Relaxed structures: P63mc AlN(10-10) on R-3c InBO3(10-14)

5 cells of AlN(10-10) on 2 of InBO3(10-14), with [0001] along [1-210]; the film is strained by −2.0% and −2.7% in the plane and +1.5% along its normal. The learned potential PET-MAD placed the film on the substrate, for up to three pairs of terminations. DFT then relaxed up to 6 Å on each side of the interface, with the rest of the substrate held and the rest of the film rigid, and the same atoms of each slab alone.

The interface (70 Al, 28 B, 28 In, 70 N and 84 O atoms), relaxed in r2SCAN+rVV10:
280
Lattice="4.8395 0 0 0 15.195 0 0 0 51.2" pbc="T T F"
O 3.188 1.444 6.895
O 1.648 5.245 6.894
O 3.188 9.042 6.895
O 1.648 12.843 6.894
B 2.482 2.333 7.616
O 1.082 2.351 7.59
B 2.356 6.133 7.616
O 3.754 6.149 7.589
O 1.082 9.948 7.59
B 2.482 9.931 7.616
B 2.356 13.73 7.616
O 3.754 13.747 7.589
In 4.783 0.48 7.781
In 0.053 4.28 7.779
In 4.783 8.078 7.781
In 0.053 11.877 7.779
O 3.124 3.273 8.452
O 1.713 7.07 8.455
O 3.124 10.871 8.452
O 1.713 14.668 8.455
O 4.143 0.775 9.797
O 0.694 4.572 9.796
O 4.143 8.372 9.797
O 0.694 12.169 9.796
O 1.375 1.676 10.527
In 2.441 3.561 10.528
O 3.464 5.474 10.527
In 2.396 7.36 10.528
O 1.375 9.274 10.527
In 2.442 11.159 10.528
O 3.464 13.071 10.527
In 2.396 14.957 10.528
B 0.001 1.67 10.569
B 4.838 5.469 10.568
B 0.001 9.268 10.569
B 4.838 13.066 10.568
O 4.157 2.56 11.358
O 0.68 6.361 11.356
O 4.157 10.157 11.358
O 0.68 13.958 11.356
O 3.109 0.087 12.572
O 1.731 3.886 12.572
O 3.109 7.685 12.572
O 1.731 11.483 12.572
O 1.042 0.965 13.38
B 2.42 0.965 13.38
In 0 2.864 13.38
B 2.42 4.764 13.38
O 3.798 4.764 13.38
In 0 6.663 13.38
O 1.042 8.562 13.38
B 2.42 8.562 13.38
In 0 10.462 13.38
B 2.42 12.361 13.38
O 3.798 12.361 13.38
In 0 14.261 13.38
O 3.109 1.843 14.189
O 1.731 5.641 14.189
O 3.109 9.44 14.189
O 1.731 13.239 14.189
O 0.689 3.17 15.411
O 4.151 6.969 15.411
O 0.689 10.767 15.411
O 4.151 14.566 15.411
B 0 0.249 16.22
O 1.378 0.249 16.22
In 2.42 2.148 16.22
B 0 4.048 16.22
O 3.462 4.048 16.22
In 2.42 5.947 16.22
B 0 7.846 16.22
O 1.378 7.846 16.22
In 2.42 9.746 16.22
B 0 11.645 16.22
O 3.462 11.645 16.22
In 2.42 13.544 16.22
O 4.151 1.127 17.028
O 0.689 4.925 17.028
O 4.151 8.724 17.028
O 0.689 12.523 17.028
O 1.731 2.454 18.251
O 3.109 6.253 18.251
O 1.731 10.051 18.251
O 3.109 13.85 18.251
In 0 1.432 19.059
B 2.42 3.332 19.059
O 3.798 3.332 19.059
In 0 5.231 19.059
O 1.042 7.13 19.059
B 2.42 7.13 19.059
In 0 9.03 19.059
B 2.42 10.929 19.059
O 3.798 10.929 19.059
In 0 12.828 19.059
O 1.042 14.728 19.059
B 2.42 14.728 19.059
O 3.109 0.41 19.868
O 1.731 4.209 19.868
O 3.109 8.008 19.868
O 1.731 11.807 19.868
O 0.677 1.722 21.074
O 4.143 5.563 21.093
O 0.699 9.347 21.122
O 4.151 13.101 21.101
O 3.451 2.613 21.849
In 2.416 0.709 21.857
B 4.83 2.611 21.877
In 2.406 4.515 21.865
O 1.375 6.429 21.854
B 4.835 6.424 21.925
In 2.438 8.291 21.916
B 0.012 10.21 21.947
O 3.47 10.225 21.905
In 2.413 12.096 21.918
O 1.379 13.998 21.879
B 4.838 13.99 21.895
O 0.676 3.478 22.685
O 4.144 14.869 22.694
O 4.16 7.276 22.774
O 0.699 11.073 22.786
O 1.704 1.08 23.864
O 3.157 4.847 23.857
O 1.72 8.583 23.987
O 3.157 12.511 24.022
O 0.961 5.6 24.441
O 3.876 1.843 24.496
B 2.52 1.945 24.523
O 3.887 9.455 24.517
B 2.319 5.659 24.551
B 2.526 9.477 24.62
O 0.996 13.3 24.561
B 2.349 13.423 24.643
In 4.818 15.173 24.729
In 4.821 3.732 24.763
In 4.793 7.48 24.939
In 0.016 11.361 24.861
O 2.019 2.956 25.303
O 2.812 6.55 25.487
O 2.836 14.444 25.457
O 1.993 10.372 25.554
N 0.248 0.12 26.934
Al 2.09 0.016 27.026
N 0.103 3.277 26.998
N 0.142 12.197 27
Al 1.967 3.18 27.074
N 0.217 6.346 27.055
Al 2.044 6.323 27.125
N 0.124 9.245 27.133
Al 1.919 9.373 27.19
Al 1.941 12.221 27.298
Al 4.477 1.68 27.829
N 2.596 1.606 27.881
N 2.574 4.728 27.933
Al 4.457 4.795 27.904
Al 4.473 13.791 27.871
N 2.584 7.832 28.023
Al 4.451 7.777 28.033
Al 4.426 10.724 28.027
N 2.602 13.755 28.031
N 2.585 10.791 28.149
N 0.163 1.669 29.684
Al 2.043 1.657 29.723
N 0.153 4.72 29.739
N 0.163 13.823 29.717
Al 2.027 4.712 29.754
N 0.155 7.748 29.83
Al 2.018 7.757 29.809
N 0.156 10.794 29.823
Al 2.033 13.828 29.815
Al 2.013 10.784 29.895
N 2.585 0.161 30.704
Al 4.465 0.161 30.668
N 2.575 3.177 30.682
Al 4.46 3.187 30.664
N 2.576 6.219 30.709
Al 4.449 6.217 30.709
Al 4.444 9.264 30.729
N 2.581 12.326 30.748
Al 4.449 12.325 30.707
N 2.58 9.259 30.751
N 0.156 0.151 32.501
Al 2.029 0.151 32.51
N 0.156 3.19 32.501
Al 2.029 3.19 32.51
N 0.156 6.229 32.501
Al 2.029 6.229 32.51
N 0.156 9.268 32.501
Al 2.029 9.268 32.51
N 0.156 12.307 32.501
Al 2.029 12.307 32.51
N 2.576 1.671 33.443
Al 4.448 1.67 33.433
N 2.576 4.71 33.443
Al 4.448 4.709 33.433
N 2.576 7.749 33.443
Al 4.448 7.748 33.433
N 2.576 10.788 33.443
Al 4.448 10.787 33.433
N 2.576 13.827 33.443
Al 4.448 13.826 33.433
N 0.156 1.67 35.228
Al 2.029 1.671 35.237
N 0.156 4.709 35.228
Al 2.029 4.71 35.237
N 0.156 7.748 35.228
Al 2.029 7.749 35.237
N 0.156 10.787 35.228
Al 2.029 10.788 35.237
N 0.156 13.826 35.228
Al 2.029 13.827 35.237
N 2.576 0.151 36.17
Al 4.448 0.151 36.16
N 2.576 3.19 36.17
Al 4.448 3.19 36.16
N 2.576 6.229 36.17
Al 4.448 6.229 36.16
N 2.576 9.268 36.17
Al 4.448 9.268 36.16
N 2.576 12.307 36.17
Al 4.448 12.307 36.16
N 0.156 0.151 37.955
Al 2.029 0.151 37.964
N 0.156 3.19 37.955
Al 2.029 3.19 37.964
N 0.156 6.229 37.955
Al 2.029 6.229 37.964
N 0.156 9.268 37.955
Al 2.029 9.268 37.964
N 0.156 12.307 37.955
Al 2.029 12.307 37.964
N 2.576 1.671 38.897
Al 4.448 1.67 38.888
N 2.576 4.71 38.897
Al 4.448 4.709 38.888
N 2.576 7.749 38.897
Al 4.448 7.748 38.888
N 2.576 10.788 38.897
Al 4.448 10.787 38.888
N 2.576 13.827 38.897
Al 4.448 13.826 38.888
N 0.162 1.669 40.681
Al 2.038 1.67 40.698
N 0.162 4.708 40.681
Al 2.038 4.709 40.698
N 0.162 7.747 40.681
Al 2.038 7.748 40.698
N 0.162 10.786 40.681
Al 2.038 10.787 40.698
N 0.162 13.825 40.681
Al 2.038 13.826 40.698
Al 4.436 0.15 41.574
N 2.575 0.151 41.624
N 2.575 3.19 41.624
Al 4.436 3.189 41.574
N 2.575 6.229 41.624
Al 4.436 6.228 41.574
N 2.575 9.268 41.624
Al 4.436 9.267 41.574
N 2.575 12.307 41.624
Al 4.436 12.306 41.574
N 0.18 0.149 43.405
N 0.18 3.188 43.405
N 0.18 6.228 43.405
N 0.18 9.267 43.405
N 0.18 12.306 43.405
Al 2.049 0.15 43.492
Al 2.049 3.189 43.492
Al 2.049 6.228 43.492
Al 2.049 9.267 43.492
Al 2.049 12.306 43.492
Al 4.327 1.669 44.109
Al 4.327 4.708 44.109
Al 4.327 7.748 44.109
Al 4.327 10.787 44.109
Al 4.327 13.825 44.109
N 2.584 1.669 44.328
N 2.584 4.708 44.328
N 2.584 7.748 44.328
N 2.584 10.787 44.328
N 2.584 13.825 44.328

The strained slab of P63mc AlN(10-10) alone (70 Al and 70 N atoms), relaxed in r2SCAN+rVV10:
140
Lattice="4.8395 0 0 0 15.195 0 0 0 30.72" pbc="T T F"
N 0.164 0.145 6.718
N 0.164 3.184 6.718
N 0.164 6.223 6.718
N 0.164 9.262 6.718
N 0.164 12.301 6.718
Al 1.906 0.145 6.943
Al 1.906 3.184 6.943
Al 1.906 6.223 6.943
Al 1.906 9.262 6.943
Al 1.906 12.301 6.943
Al 4.468 1.664 7.555
Al 4.468 4.703 7.555
Al 4.468 7.742 7.555
Al 4.468 10.781 7.555
Al 4.468 13.82 7.555
N 2.599 1.664 7.654
N 2.599 4.703 7.654
N 2.599 7.742 7.654
N 2.599 10.781 7.654
N 2.599 13.82 7.654
N 0.154 1.665 9.427
N 0.154 4.704 9.427
N 0.154 7.743 9.427
N 0.154 10.782 9.427
N 0.154 13.82 9.427
Al 2.016 1.665 9.478
Al 2.016 4.704 9.478
Al 2.016 7.743 9.478
Al 2.016 10.782 9.478
Al 2.016 13.82 9.478
N 2.579 0.145 10.379
Al 4.456 0.145 10.352
N 2.579 3.184 10.379
Al 4.456 3.184 10.352
N 2.579 6.223 10.379
Al 4.456 6.223 10.352
N 2.579 9.262 10.379
Al 4.456 9.262 10.352
N 2.579 12.301 10.379
Al 4.456 12.301 10.352
N 0.153 0.145 12.162
Al 2.026 0.145 12.171
N 0.153 3.184 12.162
Al 2.026 3.184 12.171
N 0.153 6.223 12.162
Al 2.026 6.223 12.171
N 0.153 9.262 12.162
Al 2.026 9.263 12.171
N 0.153 12.301 12.162
Al 2.026 12.302 12.171
N 2.573 1.665 13.104
Al 4.445 1.665 13.095
N 2.573 4.704 13.104
Al 4.445 4.704 13.095
N 2.573 7.743 13.104
Al 4.445 7.743 13.095
N 2.573 10.782 13.104
Al 4.445 10.782 13.095
N 2.573 13.821 13.104
Al 4.445 13.821 13.095
N 0.153 1.665 14.889
Al 2.026 1.665 14.899
N 0.153 4.704 14.889
Al 2.026 4.704 14.899
N 0.153 7.743 14.889
Al 2.026 7.743 14.899
N 0.153 10.782 14.889
Al 2.026 10.782 14.899
N 0.153 13.821 14.889
Al 2.026 13.821 14.899
N 2.573 0.146 15.831
Al 4.445 0.145 15.822
N 2.573 3.185 15.831
Al 4.445 3.184 15.822
N 2.573 6.224 15.831
Al 4.445 6.223 15.822
N 2.573 9.263 15.831
Al 4.445 9.262 15.822
N 2.573 12.302 15.831
Al 4.445 12.301 15.822
N 0.153 0.145 17.616
Al 2.026 0.145 17.626
N 0.153 3.184 17.616
Al 2.026 3.184 17.626
N 0.153 6.223 17.616
Al 2.026 6.223 17.626
N 0.153 9.262 17.616
Al 2.026 9.263 17.626
N 0.153 12.301 17.616
Al 2.026 12.302 17.626
Al 4.445 1.665 18.549
Al 4.445 4.704 18.549
Al 4.445 7.743 18.549
Al 4.445 10.782 18.549
Al 4.445 13.821 18.549
N 2.573 1.665 18.558
N 2.573 4.704 18.558
N 2.573 7.743 18.558
N 2.573 10.782 18.558
N 2.573 13.821 18.558
N 0.159 1.664 20.342
N 0.159 4.703 20.342
N 0.159 7.742 20.342
N 0.159 10.781 20.342
N 0.159 13.82 20.342
Al 2.035 1.665 20.359
Al 2.035 4.704 20.359
Al 2.035 7.743 20.359
Al 2.035 10.782 20.359
Al 2.035 13.821 20.359
Al 4.433 0.144 21.235
Al 4.433 3.183 21.235
Al 4.433 6.222 21.235
Al 4.433 9.261 21.235
Al 4.433 12.3 21.235
N 2.572 0.145 21.285
N 2.572 3.184 21.285
N 2.572 6.223 21.285
N 2.572 9.262 21.285
N 2.572 12.301 21.285
N 0.177 0.144 23.066
N 0.177 3.183 23.066
N 0.177 6.222 23.066
N 0.177 9.261 23.066
N 0.177 12.3 23.066
Al 2.046 0.144 23.153
Al 2.046 3.183 23.153
Al 2.046 6.222 23.153
Al 2.046 9.261 23.153
Al 2.046 12.3 23.153
Al 4.324 1.664 23.77
Al 4.324 4.703 23.77
Al 4.324 7.742 23.77
Al 4.324 10.781 23.77
Al 4.324 13.82 23.77
N 2.581 1.664 23.99
N 2.581 4.703 23.99
N 2.581 7.742 23.99
N 2.581 10.781 23.99
N 2.581 13.82 23.99
